Relaxed structures from a DFT study of these cases:
- interstitial N in Al3Sc (Pm-3m)
- a neutral Al vacancy in Al3Sc (Pm-3m)
- N trapped at a vacancy of Al in Al3Sc (Pm-3m)
- a neutral Sc vacancy in Al3Sc (Pm-3m)
- N trapped at a vacancy of Sc in Al3Sc (Pm-3m)
- N migration by the interstitial mechanism in Al3Sc (Pm-3m)

They can include metastable forms, forms that only their symmetry keeps from distorting, and reference structures, such as a clean host or a free molecule. Many lattices were held, and may come from another functional. Learned potentials proposed many of the starting structures, and made any amorphous part.

A free molecule (2 N atoms), relaxed in r2SCAN:
2
pbc="F F F"
N 0 0 0.549
N 0 0 -0.549

A free molecule (2 N atoms), relaxed in PBEsol:
2
pbc="F F F"
N 0 0 0.553
N 0 0 -0.553

A free molecule (3 H and 1 N atoms), relaxed in r2SCAN:
4
pbc="F F F"
N 0 0 0.29
H 0 0.938 -0.097
H 0.812 -0.469 -0.097
H -0.812 -0.469 -0.097

A free molecule (3 H and 1 N atoms), relaxed in PBEsol:
4
pbc="F F F"
N 0 0 0.294
H 0 0.946 -0.098
H 0.82 -0.473 -0.098
H -0.82 -0.473 -0.098

A supercell (81 Al, 1 N and 27 Sc atoms), relaxed in r2SCAN:
109
Lattice="12.2605 0 0 0 12.2605 0 0 0 12.2605" pbc="T T T"
Sc 0.01 0 0.004
Sc 8.164 0 0.003
Al 10.217 2.042 0.003
Sc 0.001 4.085 0.001
Sc 4.086 4.076 0.004
Sc 8.173 4.085 0.001
Al 2.044 6.13 0.003
Al 6.129 6.13 0.003
Al 10.217 6.13 0.006
Sc 0.001 8.175 0.001
Sc 4.086 8.184 0.003
Sc 8.173 8.175 0.001
Al 10.217 10.218 0.003
Al 2.077 0.001 2.043
N 4.089 0 2.042
Al 6.1 -0.001 2.043
Al 10.217 0 2.044
Al 4.088 2.013 2.043
Al 0.011 2.054 2.044
Al 8.161 2.054 2.044
Al 2.032 4.075 2.044
Al 6.141 4.076 2.044
Al 10.217 4.083 2.044
Al 0.003 6.13 2.044
Al 4.086 6.13 2.044
Al 8.171 6.13 2.044
Al 2.032 8.184 2.044
Al 6.141 8.185 2.044
Al 10.217 8.176 2.044
Al 0.012 10.206 2.044
Al 4.086 10.247 2.043
Al 8.162 10.206 2.044
Sc 0.01 0 4.083
Sc 8.164 0 4.084
Al 10.217 2.042 4.085
Al 2.033 2.053 4.102
Al 6.14 2.053 4.103
Sc 0.001 4.085 4.087
Sc 4.086 4.076 4.084
Sc 8.173 4.085 4.087
Al 2.044 6.13 4.085
Al 6.129 6.13 4.085
Al 10.217 6.13 4.082
Sc 0.001 8.175 4.087
Sc 4.086 8.184 4.084
Sc 8.173 8.175 4.087
Al 2.033 10.207 4.102
Al 6.14 10.206 4.102
Al 10.217 10.218 4.085
Sc 4.087 -0.001 4.211
Al 10.217 0 6.129
Al 8.178 2.043 6.13
Al 12.256 2.042 6.13
Al 2.043 4.09 6.13
Al 6.13 4.09 6.13
Al 10.217 4.087 6.129
Al -0.001 6.13 6.129
Al 4.087 6.13 6.129
Al 8.174 6.13 6.129
Al 2.044 8.169 6.13
Al 6.13 8.169 6.13
Al 10.217 8.173 6.129
Al 8.177 10.217 6.13
Al 12.256 10.217 6.13
Al 2.025 0 6.164
Al 6.148 0 6.164
Al 4.087 2.061 6.164
Al 4.087 10.198 6.164
Sc 4.086 0 8.175
Sc 8.189 0 8.174
Sc 12.246 0 8.175
Al 2.038 2.048 8.174
Al 6.135 2.048 8.174
Al 10.217 2.046 8.174
Sc 4.086 4.102 8.174
Sc 8.177 4.09 8.175
Sc 12.257 4.09 8.175
Al 2.039 6.13 8.174
Al 6.133 6.13 8.174
Al 10.217 6.13 8.175
Sc 4.086 8.158 8.174
Sc 8.177 8.17 8.175
Sc 12.257 8.17 8.175
Al 2.038 10.212 8.174
Al 6.135 10.212 8.174
Al 10.217 10.214 8.174
Al 2.025 0 10.184
Al 6.149 0 10.184
Al 10.217 0 10.22
Al 8.177 2.043 10.218
Al 12.256 2.042 10.219
Al 4.087 2.062 10.184
Al 2.043 4.09 10.219
Al 6.13 4.091 10.218
Al 10.217 4.087 10.22
Al -0.001 6.13 10.22
Al 4.086 6.13 10.22
Al 8.174 6.13 10.22
Al 2.043 8.169 10.218
Al 6.13 8.169 10.218
Al 10.217 8.173 10.22
Al 4.087 10.198 10.184
Al 8.177 10.217 10.218
Al 12.256 10.217 10.219
Sc 4.087 0 12.134
Al 2.033 2.053 12.246
Al 6.141 2.053 12.245
Al 2.033 10.207 12.246
Al 6.14 10.207 12.245

A supercell (80 Al, 1 N and 27 Sc atoms), relaxed in r2SCAN:
108
Lattice="12.2605 0 0 0 12.2605 0 0 0 12.2605" pbc="T T T"
Al 6.132 2.031 0
Al 10.216 2.031 0
Sc 4.179 4.113 0
Sc 8.174 4.081 0
Sc 12.169 4.113 0
N 2.044 4.259 0
Al 2.044 6.178 0
Al 6.165 6.155 0
Al 10.184 6.155 0
Sc 4.09 8.181 0
Sc 8.174 8.19 0
Sc 12.258 8.181 0
Al 2.044 10.244 0
Al 6.135 10.218 0
Al 10.213 10.218 0
Sc 4.093 12.254 0
Sc 8.174 12.255 0
Sc 12.255 12.254 0
Al 2.044 3.945 1.914
Al 2.044 0.057 2.029
Al 4.112 2.02 2.035
Al 12.236 2.02 2.035
Al 8.174 6.133 2.049
Al 6.131 8.18 2.048
Al 10.217 8.18 2.047
Al 0.006 10.223 2.044
Al 4.082 10.223 2.044
Al 8.174 10.22 2.048
Al 6.131 12.253 2.045
Al 10.217 12.253 2.045
Al 8.174 2.042 2.05
Al 6.16 4.09 2.06
Al 10.188 4.09 2.06
Al 4.114 6.154 2.057
Al 12.233 6.154 2.057
Al 2.044 8.166 2.054
Al 2.044 6.135 4.046
Sc 8.174 0.003 4.09
Al 2.044 2.019 4.095
Al 6.121 2.045 4.078
Al 10.227 2.045 4.078
Sc 0.021 4.081 4.056
Sc 4.066 4.081 4.055
Sc 8.174 4.086 4.104
Al 6.125 6.125 4.092
Al 10.224 6.125 4.092
Sc 0 8.178 4.092
Sc 4.087 8.178 4.092
Sc 8.174 8.17 4.09
Al 2.044 10.227 4.074
Al 6.13 10.219 4.088
Al 10.218 10.219 4.088
Sc 0 12.256 4.089
Sc 4.087 12.257 4.089
Al 6.124 0.004 6.13
Al 10.224 0.003 6.13
Al 0.008 2.045 6.13
Al 4.079 2.046 6.13
Al 8.174 2.04 6.13
Al 2.044 4.085 6.13
Al 6.115 4.082 6.13
Al 10.233 4.082 6.13
Al 0.012 6.121 6.13
Al 4.076 6.121 6.13
Al 8.174 6.129 6.13
Al 2.044 8.162 6.13
Al 6.128 8.171 6.13
Al 10.22 8.171 6.13
Al 0.003 10.219 6.13
Al 4.084 10.219 6.13
Al 8.174 10.216 6.13
Al 2.044 12.259 6.13
Sc 8.174 0.003 8.171
Al 2.044 2.019 8.165
Al 6.121 2.045 8.182
Al 10.227 2.045 8.182
Sc 0.021 4.081 8.205
Sc 4.066 4.081 8.205
Sc 8.174 4.086 8.157
Al 2.044 6.135 8.214
Al 6.125 6.125 8.169
Al 10.224 6.125 8.169
Sc 0 8.178 8.168
Sc 4.087 8.178 8.168
Sc 8.174 8.17 8.17
Al 2.044 10.227 8.186
Al 6.13 10.219 8.172
Al 10.218 10.219 8.172
Sc 0 12.256 8.171
Sc 4.087 12.257 8.171
Al 2.044 0.057 10.231
Al 4.112 2.02 10.226
Al 8.174 2.042 10.21
Al 12.236 2.02 10.226
Al 6.16 4.09 10.2
Al 10.188 4.09 10.2
Al 8.174 6.133 10.212
Al 4.114 6.154 10.203
Al 12.233 6.154 10.203
Al 2.044 8.166 10.207
Al 6.131 8.18 10.213
Al 10.217 8.18 10.213
Al 0.006 10.223 10.216
Al 4.082 10.223 10.216
Al 8.174 10.22 10.212
Al 6.131 12.253 10.215
Al 10.217 12.253 10.216
Al 2.044 3.946 10.347

A supercell (81 Al, 1 N and 26 Sc atoms), relaxed in r2SCAN:
108
Lattice="12.2605 0 0 0 12.2605 0 0 0 12.2605" pbc="T T T"
Sc 4.099 -0.001 0.003
Sc 8.161 -0.001 0.003
Al 6.13 2.05 0.007
Sc 0 4.099 0.003
Al 2.051 6.129 0.007
Al 10.209 6.129 0.007
Sc 0 8.16 0.003
Al 6.13 10.209 0.007
Al 0 1.952 1.936
Al 12.258 10.302 1.936
N 0 12.256 1.948
Al 1.952 12.258 1.938
Al 10.307 12.259 1.937
Al 6.13 -0.001 2.046
Al 4.067 2.046 2.032
Al 8.193 2.047 2.032
Al 2.047 4.067 2.032
Al 6.13 4.078 2.045
Al 10.213 4.067 2.032
Al 0 6.13 2.046
Al 4.079 6.129 2.045
Al 8.181 6.129 2.045
Al 2.048 8.192 2.031
Al 6.13 8.18 2.044
Al 10.212 8.192 2.031
Al 4.067 10.211 2.031
Al 8.194 10.211 2.031
Sc 4.066 -0.001 4.074
Sc 8.194 -0.001 4.074
Al 2.04 2.039 4.086
Al 6.13 2.038 4.082
Al 10.22 2.04 4.086
Sc 0 4.066 4.074
Sc 4.079 4.078 4.081
Sc 8.181 4.078 4.081
Al 2.039 6.129 4.082
Al 6.13 6.129 4.083
Al 10.222 6.129 4.082
Sc 0 8.192 4.075
Sc 4.079 8.181 4.081
Sc 8.181 8.181 4.081
Al 2.04 10.219 4.087
Al 6.13 10.221 4.082
Al 10.22 10.219 4.087
Sc 0 0.001 4.189
Al 6.13 -0.001 6.13
Al 4.083 2.034 6.127
Al 8.178 2.034 6.127
Al 2.035 4.082 6.127
Al 6.13 4.082 6.127
Al 10.226 4.082 6.127
Al 0 6.129 6.13
Al 4.083 6.129 6.127
Al 8.178 6.13 6.127
Al 2.035 8.177 6.128
Al 6.13 8.177 6.127
Al 10.225 8.177 6.128
Al 4.083 10.225 6.127
Al 8.178 10.225 6.127
Al 2.053 -0.001 6.167
Al 10.208 0 6.167
Al 0 2.053 6.166
Al 0 10.207 6.165
Sc 0 -0.001 8.184
Sc 4.09 -0.001 8.183
Sc 8.171 0 8.183
Al 2.03 2.029 8.198
Al 6.13 2.04 8.172
Al 10.23 2.03 8.198
Sc 0 4.089 8.183
Sc 4.075 4.074 8.176
Sc 8.186 4.074 8.176
Al 2.041 6.13 8.172
Al 6.13 6.13 8.171
Al 10.22 6.13 8.172
Sc 0 8.17 8.183
Sc 4.075 8.185 8.176
Sc 8.185 8.185 8.176
Al 2.03 10.23 8.198
Al 6.13 10.219 8.172
Al 10.23 10.23 8.198
Al 6.13 -0.001 10.217
Al 4.083 2.037 10.229
Al 8.177 2.037 10.229
Al 2.037 4.083 10.229
Al 6.13 4.086 10.21
Al 10.223 4.083 10.229
Al 0 6.13 10.216
Al 4.086 6.129 10.21
Al 8.174 6.13 10.21
Al 2.038 8.176 10.229
Al 6.13 8.173 10.21
Al 10.222 8.176 10.228
Al 4.084 10.222 10.229
Al 8.177 10.222 10.229
Al 1.986 -0.001 10.292
Al 10.274 0 10.292
Al 0 1.986 10.291
Al 0 10.273 10.292
Al 2.035 2.034 12.237
Al 10.225 2.035 12.237
Al 2.036 10.223 12.237
Al 10.223 10.222 12.234
Sc 4.095 4.094 12.257
Sc 8.165 4.094 12.257
Al 6.13 6.129 12.259
Sc 4.096 8.164 12.256
Sc 8.164 8.164 12.256
